Relaxed structures from a DFT study of Mo substituting for Si at the coincidence interface of tetragonal MoSi2(110) with Si-terminated 3C-SiC(111)

They can include metastable forms and reference structures, such as a clean host or a free molecule. Learned potentials proposed many of the starting structures, and made any amorphous part.

A periodic cell (C36Mo25Si83), relaxed in r2SCAN with the first 30 atoms held:
144
Lattice="9.0347 0 0 4.4959 7.8367 0 -0.4958 0.0552 24.0466" pbc="T T T"
Si 1.462 2.623 20.817
Si 4.448 2.596 20.824
Si 2.939 5.212 20.77
Si 4.48 7.847 20.835
Si 7.48 7.832 20.814
Si 10.461 7.825 20.773
Si 7.458 2.603 20.939
Si 5.952 5.205 20.933
Si 8.965 5.215 20.911
C 11.989 6.964 21.324
C 2.941 1.724 21.387
C 5.919 1.68 21.503
C 4.384 4.33 21.497
C 7.455 4.339 21.492
C 10.521 4.354 21.494
C 8.992 6.992 21.493
C 9.02 1.738 21.565
C 5.98 6.989 21.563
Si 11.907 6.914 23.203
Si 2.877 1.684 23.277
Si 9.576 2.962 23.502
Mo 2.838 4.301 23.549
Si 7.32 6.858 23.499
Mo 5.127 0.347 23.55
Mo 0.604 0.367 23.583
Si 7.329 1.659 23.645
Si 5.136 2.99 23.623
Si 5.071 5.556 23.643
Mo 7.377 4.29 23.733
Si 9.638 5.598 23.667
Si 2.175 1 1.701
Si 2.202 3.622 1.732
Si 4.452 7.55 1.706
Si 8.954 7.559 1.728
Si 6.691 0.982 1.767
Mo 4.438 2.313 1.775
Mo 8.965 2.315 1.807
Si 6.705 3.628 1.823
Si 4.402 4.933 1.764
Si 8.956 4.93 1.82
Mo 6.695 6.234 1.805
Mo 11.216 6.242 1.804
Mo 1.032 0.403 4.034
Mo 5.547 0.403 4.032
Si 3.292 1.711 4.007
Si 7.819 1.715 4.025
Si 5.521 3.005 4.017
Si 10.054 3.01 4.023
Mo 3.281 4.318 4.034
Si 5.544 5.637 4.023
Si 10.073 5.64 4.02
Si 7.779 6.93 4.023
Si 12.302 6.93 4.027
Mo 7.8 4.322 4.057
Si 2.11 1.094 6.285
Si 6.64 1.095 6.276
Mo 4.38 2.409 6.27
Mo 8.906 2.406 6.292
Si 2.128 3.721 6.29
Si 6.652 3.722 6.279
Si 4.364 5.015 6.298
Si 8.891 5.017 6.302
Mo 6.629 6.332 6.288
Mo 11.154 6.327 6.28
Si 4.382 7.638 6.287
Si 8.897 7.635 6.278
Mo 5.495 0.5 8.496
Si 3.219 1.804 8.507
Si 7.759 1.806 8.528
Si 5.489 3.106 8.511
Mo 3.213 4.41 8.529
Mo 7.744 4.425 8.535
Mo 0.959 0.482 8.572
Si 10.016 3.135 8.623
Si 5.485 5.727 8.56
Si 10.021 5.728 8.578
Si 7.725 7.019 8.557
Si 12.242 7.021 8.583
Mo 4.343 2.487 10.629
Si 6.564 1.194 10.745
Si 2.095 1.254 10.735
Si 4.284 5.053 10.739
Mo 8.801 2.525 10.767
Si 6.556 3.795 10.773
Si 8.821 5.163 10.807
Mo 6.613 6.382 10.816
Mo 11.083 6.468 10.753
Si 8.842 7.775 10.773
Si 4.309 7.751 10.969
Mo 10.954 3.878 11.433
Si 4.511 2.499 13.144
Si 7.59 2.522 13.209
Si 6.08 5.184 13.229
Si 7.463 7.643 13.216
Si 10.536 7.682 13.179
Si 1.508 2.391 13.348
Si 9.039 5.094 13.251
Si 3.079 5.164 13.307
Si 4.505 7.737 13.335
C 6.052 1.626 13.807
C 10.578 4.213 13.824
C 3.043 1.567 13.887
C 7.548 4.245 13.915
C 4.573 4.254 13.876
C 9.027 6.838 13.87
C 9.029 1.624 13.989
C 5.986 6.869 14.007
C 12.033 6.872 13.952
Si 6.036 1.654 15.738
Si 3.02 1.628 15.767
Si 9.032 1.655 15.849
Si 4.537 4.274 15.774
Si 7.524 4.271 15.795
Si 10.546 4.25 15.782
Si 9.009 6.871 15.769
Si 12.031 6.885 15.83
Si 6 6.885 15.854
C 4.528 0.782 16.392
C 7.52 0.793 16.446
C 3.018 3.387 16.382
C 6.026 3.393 16.427
C 9.03 3.411 16.439
C 10.513 5.995 16.399
C 1.514 0.798 16.456
C 4.496 6.007 16.457
C 7.514 6.007 16.453
Si 1.493 0.826 18.321
Si 4.499 0.816 18.282
Si 7.506 0.821 18.326
Si 2.985 3.427 18.283
Si 6 3.429 18.336
Si 8.995 3.44 18.345
Si 4.481 6.043 18.33
Si 7.489 6.029 18.345
Si 10.49 6.032 18.296
C 1.47 2.575 18.939
C 4.486 2.56 18.93
C 2.965 5.169 18.901
C 7.489 7.78 18.939
C 10.488 7.781 18.9
C 7.496 2.55 19.003
C 5.969 5.178 19.001
C 9 5.18 18.993
C 4.488 7.799 18.951

A periodic cell (C36Mo25Si83), relaxed in r2SCAN with the first 30 atoms held:
144
Lattice="9.0347 0 0 4.4959 7.8367 0 -0.4958 0.0552 24.0466" pbc="T T T"
Si 1.462 2.623 20.817
Si 4.448 2.596 20.824
Si 2.939 5.212 20.77
Si 4.48 7.847 20.835
Si 7.48 7.832 20.814
Si 10.461 7.825 20.773
Si 7.458 2.603 20.939
Si 5.952 5.205 20.933
Si 8.965 5.215 20.911
C 11.989 6.964 21.324
C 2.941 1.724 21.387
C 5.919 1.68 21.503
C 4.384 4.33 21.497
C 7.455 4.339 21.492
C 10.521 4.354 21.494
C 8.992 6.992 21.493
C 9.02 1.738 21.565
C 5.98 6.989 21.563
Si 11.907 6.914 23.203
Si 2.877 1.684 23.277
Si 9.576 2.962 23.502
Mo 2.838 4.301 23.549
Si 7.32 6.858 23.499
Mo 5.127 0.347 23.55
Mo 0.604 0.367 23.583
Si 7.329 1.659 23.645
Si 5.136 2.99 23.623
Si 5.071 5.556 23.643
Mo 7.377 4.29 23.733
Si 9.638 5.598 23.667
Si 2.204 0.957 1.695
Si 2.235 3.579 1.728
Si 4.479 7.507 1.697
Si 8.989 7.516 1.726
Si 6.723 0.936 1.766
Mo 4.473 2.272 1.776
Mo 8.997 2.273 1.813
Si 6.744 3.587 1.816
Si 4.433 4.888 1.764
Si 8.988 4.887 1.818
Mo 6.726 6.194 1.812
Mo 11.248 6.194 1.816
Mo 1.089 0.316 4.037
Mo 5.609 0.327 4.048
Si 3.36 1.633 3.984
Si 7.884 1.634 4.028
Si 5.598 2.927 3.987
Si 10.114 2.928 4.022
Si 5.611 5.554 4.022
Si 10.139 5.56 4.027
Si 7.846 6.846 4.018
Si 12.358 6.845 4.035
Mo 3.347 4.23 4.052
Mo 7.869 4.244 4.066
Si 2.183 0.951 6.175
Mo 4.518 2.301 6.242
Si 6.754 0.971 6.282
Mo 8.998 2.284 6.311
Si 2.218 3.59 6.303
Si 6.762 3.61 6.289
Si 4.463 4.917 6.281
Si 8.985 4.895 6.313
Mo 6.724 6.206 6.306
Mo 11.24 6.205 6.306
Si 4.467 7.513 6.313
Si 8.983 7.512 6.3
Mo 3.264 1.693 8.425
Mo 5.611 0.343 8.523
Si 5.634 2.966 8.502
Mo 3.328 4.274 8.526
Mo 1.067 0.338 8.617
Si 7.873 1.644 8.597
Mo 7.855 4.258 8.576
Si 5.594 5.582 8.582
Si 10.117 5.571 8.608
Si 7.847 6.812 8.595
Si 12.346 6.87 8.6
Si 10.017 2.984 8.675
Mo 4.446 2.309 10.591
Si 6.682 0.982 10.789
Si 6.693 3.614 10.836
Si 4.453 4.91 10.773
Mo 6.691 6.186 10.799
Mo 11.233 6.197 10.753
Si 8.977 7.535 10.761
Si 2.225 0.962 10.855
Mo 8.956 2.305 10.904
Si 2.219 3.593 10.87
Si 8.969 4.939 11.003
Si 4.453 7.48 10.974
Si 4.437 2.563 13.136
Si 2.901 5.223 13.208
Si 6.009 5.243 13.229
Si 7.387 7.74 13.228
Si 10.48 7.769 13.211
Si 1.389 2.592 13.261
Si 7.51 2.614 13.268
Si 8.957 5.161 13.316
Si 4.446 7.817 13.346
C 2.923 1.69 13.825
C 5.973 1.708 13.828
C 4.453 4.333 13.803
C 10.476 4.319 13.938
C 8.947 6.934 13.861
C 11.97 6.946 13.938
C 8.967 1.714 13.985
C 7.455 4.326 13.969
C 5.925 6.942 13.996
Si 2.941 1.711 15.738
Si 4.455 4.336 15.738
Si 5.971 1.721 15.754
Si 7.458 4.329 15.826
Si 10.471 4.324 15.805
Si 5.945 6.946 15.848
Si 8.951 6.943 15.776
Si 11.971 6.948 15.819
Si 8.974 1.729 15.853
C 1.457 0.858 16.447
C 4.453 0.853 16.38
C 7.463 0.855 16.445
C 2.955 3.45 16.388
C 5.949 3.458 16.427
C 4.441 6.063 16.439
C 10.455 6.071 16.417
C 8.964 3.469 16.474
C 7.459 6.07 16.458
Si 1.459 0.863 18.316
Si 4.458 0.856 18.278
Si 7.472 0.858 18.326
Si 2.952 3.462 18.281
Si 5.958 3.466 18.337
Si 4.447 6.075 18.32
Si 7.457 6.066 18.349
Si 10.457 6.075 18.3
Si 8.957 3.473 18.358
C 1.44 2.605 18.943
C 4.452 2.592 18.936
C 2.934 5.201 18.9
C 4.458 7.83 18.947
C 7.457 7.813 18.939
C 10.454 7.82 18.903
C 7.459 2.581 19.008
C 5.937 5.211 19.001
C 8.971 5.214 18.999

A slab (C36Mo25Si83, net moment 8.6 μB), relaxed in r2SCAN with the first 30 atoms held:
144
Lattice="9.0347 0 0 4.4959 7.8367 0 0 0 34.61" pbc="T T F"
Si 11.976 5.209 14.015
Si 10.463 7.821 14.015
Si 9.02 0.008 14.079
Si 4.449 2.593 14.068
Si 10.499 2.619 14.06
Si 7.482 7.828 14.06
Si 7.46 2.6 14.18
Si 5.953 5.201 14.18
Si 8.967 5.21 14.155
C 2.943 1.721 14.632
C 11.991 6.961 14.568
C 5.921 1.676 14.744
C 4.386 4.327 14.744
C 7.457 4.336 14.736
C 10.523 4.35 14.737
C 8.995 6.988 14.737
C 9.022 1.736 14.808
C 5.981 6.987 14.808
Si 11.908 6.913 16.448
Si 2.877 1.683 16.521
Si 9.576 2.962 16.745
Si 7.32 6.857 16.745
Mo 5.128 0.347 16.794
Mo 0.604 0.366 16.828
Mo 2.838 4.3 16.794
Si 7.329 1.659 16.888
Si 5.136 2.991 16.867
Si 5.072 5.556 16.888
Si 9.637 5.598 16.912
Mo 7.377 4.289 16.978
Si 4.469 2.606 6.506
Si 7.475 2.605 6.509
Si 10.484 2.604 6.497
Si 5.964 5.214 6.509
Si 8.971 5.213 6.506
Si 11.987 5.213 6.515
Si 7.46 7.824 6.497
Si 10.472 7.829 6.515
Si 13.486 7.828 6.512
C 2.959 1.731 7.111
C 5.972 1.734 7.138
C 8.983 1.733 7.132
C 4.46 4.343 7.138
C 7.469 4.343 7.14
C 10.478 4.341 7.129
C 5.958 6.955 7.132
C 8.965 6.954 7.128
C 11.98 6.956 7.132
Si 2.958 1.731 9.01
Si 5.972 1.734 9.038
Si 8.982 1.734 9.032
Si 4.461 4.343 9.038
Si 7.467 4.342 9.04
Si 10.474 4.339 9.028
Si 5.959 6.954 9.032
Si 8.961 6.952 9.028
Si 11.979 6.955 9.033
C 4.46 0.861 9.647
C 2.951 3.466 9.647
C 10.468 6.08 9.649
C 1.459 0.862 9.651
C 7.481 0.861 9.663
C 5.968 3.474 9.685
C 8.969 3.472 9.678
C 4.455 6.087 9.663
C 7.46 6.078 9.678
Si 1.461 0.863 11.542
Si 4.463 0.859 11.535
Si 2.951 3.469 11.535
Si 10.465 6.079 11.539
Si 7.483 0.861 11.558
Si 5.969 3.474 11.591
Si 8.961 3.474 11.582
Si 4.455 6.088 11.558
Si 7.457 6.069 11.582
C 11.978 5.209 12.14
C 10.464 7.823 12.14
C 4.457 2.599 12.178
C 7.468 2.583 12.242
C 10.475 2.605 12.176
C 5.941 5.218 12.242
C 8.975 5.215 12.227
C 7.457 7.815 12.176
C 13.498 7.835 12.183
Si 1.713 1.01 18.998
Si 10.776 3.629 19.028
Si 8.495 7.568 19.028
Si 13.025 7.561 19.005
Si 6.231 0.988 19.063
Mo 3.979 2.321 19.074
Mo 8.504 2.325 19.103
Si 6.244 3.634 19.122
Si 3.942 4.939 19.062
Si 8.494 4.937 19.117
Mo 6.234 6.245 19.104
Mo 10.754 6.248 19.1
Mo 0.605 0.369 21.341
Mo 5.12 0.37 21.342
Si 2.866 1.679 21.316
Si 7.39 1.68 21.323
Si 5.093 2.969 21.324
Si 9.625 2.974 21.324
Mo 2.852 4.284 21.336
Si 5.115 5.6 21.322
Si 9.646 5.605 21.321
Si 7.352 6.896 21.324
Si 11.875 6.896 21.328
Mo 7.369 4.287 21.362
Si 1.727 1.018 23.592
Si 6.247 1.022 23.587
Mo 3.983 2.335 23.597
Mo 8.508 2.331 23.598
Si 6.246 3.636 23.598
Si 10.773 3.642 23.578
Si 3.971 4.936 23.597
Si 8.495 4.942 23.602
Mo 6.233 6.246 23.596
Mo 10.76 6.243 23.596
Si 8.501 7.56 23.586
Si 13.016 7.56 23.591
Mo 0.613 0.38 25.84
Mo 5.127 0.373 25.82
Mo 7.381 4.291 25.84
Si 7.356 6.897 25.849
Si 2.876 1.679 25.867
Si 7.395 1.687 25.863
Si 5.118 2.98 25.902
Si 9.636 2.985 25.881
Mo 2.866 4.297 25.875
Si 5.131 5.609 25.873
Si 9.636 5.609 25.869
Si 11.882 6.907 25.902
Mo 4.001 2.331 28.044
Mo 8.515 2.336 28.011
Mo 6.245 6.254 28.028
Mo 10.761 6.26 28.044
Si 8.522 7.573 28.044
Si 1.702 1.034 28.106
Si 6.251 1.025 28.073
Si 8.491 4.911 28.107
Si 6.294 3.65 28.237
Mo 3.978 4.941 28.216
Si 13.046 7.592 28.237
Si 10.779 3.647 28.26

A slab (C36Mo25Si83, net moment 4.4 μB), relaxed in r2SCAN with the first 30 atoms held:
144
Lattice="9.0347 0 0 4.4959 7.8367 0 0 0 34.61" pbc="T T F"
Si 11.976 5.209 14.015
Si 10.463 7.821 14.015
Si 9.02 0.008 14.079
Si 4.449 2.593 14.068
Si 10.499 2.619 14.06
Si 7.482 7.828 14.06
Si 7.46 2.6 14.18
Si 5.953 5.201 14.18
Si 8.967 5.21 14.155
C 2.943 1.721 14.632
C 11.991 6.961 14.568
C 5.921 1.676 14.744
C 4.386 4.327 14.744
C 7.457 4.336 14.736
C 10.523 4.35 14.737
C 8.995 6.988 14.737
C 9.022 1.736 14.808
C 5.981 6.987 14.808
Si 11.908 6.913 16.448
Si 2.877 1.683 16.521
Si 9.576 2.962 16.745
Si 7.32 6.857 16.745
Mo 5.128 0.347 16.794
Mo 0.604 0.366 16.828
Mo 2.838 4.3 16.794
Si 7.329 1.659 16.888
Si 5.136 2.991 16.867
Si 5.072 5.556 16.888
Si 9.637 5.598 16.912
Mo 7.377 4.289 16.978
Mo 4.46 4.344 4.889
Si 4.469 2.579 6.522
Si 7.452 2.617 6.488
Si 10.508 2.616 6.476
Si 5.972 5.222 6.511
Si 8.97 5.213 6.507
Si 11.975 5.223 6.516
Si 7.459 7.819 6.496
Si 10.472 7.824 6.511
Si 13.485 7.8 6.487
C 2.957 1.719 7.114
C 5.974 1.722 7.138
C 8.983 1.733 7.067
C 7.471 4.347 7.138
C 10.474 4.345 7.128
C 5.961 6.955 7.135
C 8.964 6.953 7.124
C 11.976 6.957 7.135
C 4.456 4.332 7.169
Si 2.958 1.728 9.015
Si 5.972 1.731 9.041
Si 8.982 1.734 9.006
Si 4.461 4.342 9.04
Si 7.468 4.343 9.041
Si 10.473 4.34 9.03
Si 5.96 6.953 9.035
Si 8.961 6.951 9.032
Si 11.978 6.955 9.036
C 1.454 0.863 9.639
C 4.46 0.859 9.645
C 2.951 3.466 9.641
C 10.468 6.08 9.647
C 7.485 0.862 9.65
C 5.967 3.473 9.678
C 8.969 3.468 9.664
C 4.455 6.084 9.658
C 7.46 6.078 9.675
Si 1.458 0.864 11.54
Si 4.463 0.858 11.538
Si 2.951 3.469 11.537
Si 10.466 6.078 11.541
Si 7.485 0.862 11.555
Si 5.969 3.474 11.591
Si 8.961 3.471 11.579
Si 4.455 6.087 11.559
Si 7.457 6.069 11.584
C 11.978 5.209 12.135
C 10.466 7.823 12.133
C 4.457 2.598 12.173
C 7.468 2.582 12.235
C 10.475 2.604 12.17
C 5.942 5.217 12.237
C 8.975 5.213 12.219
C 7.456 7.816 12.169
C 13.498 7.834 12.176
Si 1.71 1.007 19.001
Si 10.773 3.625 19.028
Si 8.491 7.565 19.029
Si 13.022 7.558 19.005
Si 6.228 0.986 19.064
Mo 3.975 2.319 19.071
Mo 8.5 2.322 19.101
Si 6.241 3.631 19.121
Si 3.941 4.937 19.064
Si 8.492 4.934 19.119
Mo 6.23 6.242 19.101
Mo 10.752 6.244 19.099
Mo 0.601 0.363 21.336
Mo 5.114 0.365 21.336
Si 2.861 1.674 21.315
Si 7.383 1.673 21.323
Si 5.089 2.965 21.327
Si 9.622 2.97 21.327
Mo 2.847 4.279 21.333
Si 5.112 5.596 21.324
Si 9.641 5.599 21.322
Si 7.347 6.891 21.329
Si 11.871 6.891 21.332
Mo 7.364 4.284 21.357
Si 1.722 1.013 23.583
Si 6.236 1.012 23.59
Mo 3.985 2.316 23.587
Mo 8.496 2.321 23.579
Si 6.235 3.63 23.606
Si 10.768 3.636 23.608
Si 3.968 4.931 23.585
Si 8.49 4.935 23.594
Mo 6.225 6.239 23.6
Mo 10.747 6.25 23.587
Si 13.007 7.549 23.599
Si 8.491 7.552 23.597
Mo 0.6 0.372 25.824
Mo 5.115 0.363 25.837
Si 9.622 2.973 25.844
Mo 2.824 4.269 25.793
Mo 7.372 4.279 25.824
Si 2.874 1.679 25.88
Si 7.376 1.673 25.851
Si 5.08 2.999 25.907
Si 5.098 5.586 25.914
Si 9.639 5.602 25.882
Si 7.332 6.88 25.882
Si 11.882 6.859 25.907
Mo 8.52 2.335 27.981
Si 10.773 3.64 28.043
Mo 6.217 6.235 28.044
Si 1.694 1.022 28.083
Si 6.271 1.033 28.082
Mo 4.005 2.309 28.054
Si 6.294 3.613 28.12
Si 8.48 4.904 28.084
Mo 10.747 6.269 28.055
Si 8.493 7.553 28.07
Si 13.017 7.606 28.12

A slab (C36Mo25Si83, net moment 2.7 μB), relaxed in r2SCAN with the first 30 atoms held:
144
Lattice="9.0347 0 0 4.4959 7.8367 0 0 0 34.61" pbc="T T F"
Si 11.976 5.209 14.015
Si 10.463 7.821 14.015
Si 9.02 0.008 14.079
Si 4.449 2.593 14.068
Si 10.499 2.619 14.06
Si 7.482 7.828 14.06
Si 7.46 2.6 14.18
Si 5.953 5.201 14.18
Si 8.967 5.21 14.155
C 2.943 1.721 14.632
C 11.991 6.961 14.568
C 5.921 1.676 14.744
C 4.386 4.327 14.744
C 7.457 4.336 14.736
C 10.523 4.35 14.737
C 8.995 6.988 14.737
C 9.022 1.736 14.808
C 5.981 6.987 14.808
Si 11.908 6.913 16.448
Si 2.877 1.683 16.521
Si 9.576 2.962 16.745
Si 7.32 6.857 16.745
Mo 5.128 0.347 16.794
Mo 0.604 0.366 16.828
Mo 2.838 4.3 16.794
Si 7.329 1.659 16.888
Si 5.136 2.991 16.867
Si 5.072 5.556 16.888
Si 9.637 5.598 16.912
Mo 7.377 4.289 16.978
Mo 4.462 4.347 4.622
Si 7.457 2.615 6.495
Si 10.506 2.614 6.482
Si 4.469 2.663 6.484
Si 3.004 5.183 6.491
Si 5.915 5.184 6.489
Si 8.973 5.209 6.519
Si 7.459 7.825 6.511
Si 10.476 7.829 6.527
Si 13.487 7.803 6.496
C 2.971 1.736 7.1
C 5.962 1.738 7.123
C 8.984 1.732 7.075
C 7.46 4.349 7.126
C 10.49 4.347 7.116
C 5.96 6.942 7.12
C 11.981 6.942 7.12
C 8.966 6.953 7.122
C 4.462 4.342 7.289
Si 2.962 1.735 9.004
Si 5.97 1.739 9.031
Si 8.983 1.734 9.005
Si 7.462 4.341 9.033
Si 10.481 4.338 9.022
Si 5.957 6.948 9.026
Si 11.983 6.95 9.026
Si 8.962 6.951 9.029
Si 4.462 4.342 9.103
C 1.458 0.862 9.635
C 4.461 0.861 9.644
C 7.483 0.861 9.646
C 10.47 6.079 9.647
C 2.943 3.46 9.672
C 5.977 3.468 9.709
C 8.97 3.47 9.66
C 4.456 6.096 9.688
C 7.46 6.077 9.675
Si 1.459 0.864 11.534
Si 4.464 0.86 11.533
Si 2.946 3.466 11.546
Si 10.467 6.078 11.537
Si 7.485 0.862 11.55
Si 5.975 3.471 11.6
Si 8.961 3.471 11.574
Si 4.456 6.094 11.568
Si 7.457 6.069 11.58
C 11.978 5.209 12.144
C 10.466 7.823 12.137
C 9.003 0.003 12.186
C 4.458 2.598 12.182
C 7.472 2.58 12.246
C 10.471 2.602 12.179
C 5.942 5.218 12.248
C 8.975 5.213 12.223
C 7.456 7.816 12.173
Si 1.711 1.008 19.001
Si 10.774 3.626 19.028
Si 8.492 7.565 19.029
Si 13.022 7.559 19.005
Si 6.229 0.986 19.064
Mo 3.975 2.319 19.072
Mo 8.5 2.323 19.101
Si 6.241 3.631 19.122
Si 3.941 4.937 19.064
Si 8.492 4.935 19.119
Mo 6.231 6.242 19.102
Mo 10.753 6.245 19.099
Mo 0.602 0.363 21.336
Mo 5.114 0.365 21.336
Si 2.862 1.675 21.316
Si 7.383 1.674 21.323
Si 5.09 2.965 21.327
Si 9.622 2.97 21.327
Mo 2.848 4.28 21.334
Si 5.112 5.597 21.324
Si 9.641 5.6 21.322
Si 7.348 6.892 21.33
Si 11.871 6.892 21.332
Mo 7.364 4.284 21.358
Si 1.722 1.014 23.583
Si 6.236 1.013 23.591
Mo 3.985 2.317 23.587
Mo 8.497 2.321 23.579
Si 6.235 3.63 23.606
Si 10.768 3.637 23.608
Si 3.968 4.932 23.585
Si 8.491 4.936 23.594
Mo 6.226 6.24 23.6
Mo 10.747 6.25 23.587
Si 13.007 7.549 23.599
Si 8.492 7.552 23.597
Mo 0.601 0.373 25.824
Mo 5.116 0.364 25.837
Si 9.622 2.974 25.844
Mo 2.825 4.27 25.793
Mo 7.372 4.279 25.825
Si 2.874 1.679 25.88
Si 7.377 1.673 25.851
Si 5.081 3 25.908
Si 5.098 5.586 25.914
Si 9.639 5.602 25.882
Si 7.332 6.88 25.882
Si 11.883 6.859 25.908
Mo 8.521 2.336 27.982
Si 10.774 3.641 28.042
Mo 6.218 6.235 28.044
Si 1.694 1.022 28.084
Si 6.272 1.033 28.082
Mo 4.005 2.309 28.055
Si 6.294 3.613 28.12
Si 8.48 4.905 28.084
Mo 10.747 6.27 28.056
Si 8.493 7.553 28.069
Si 13.017 7.606 28.12
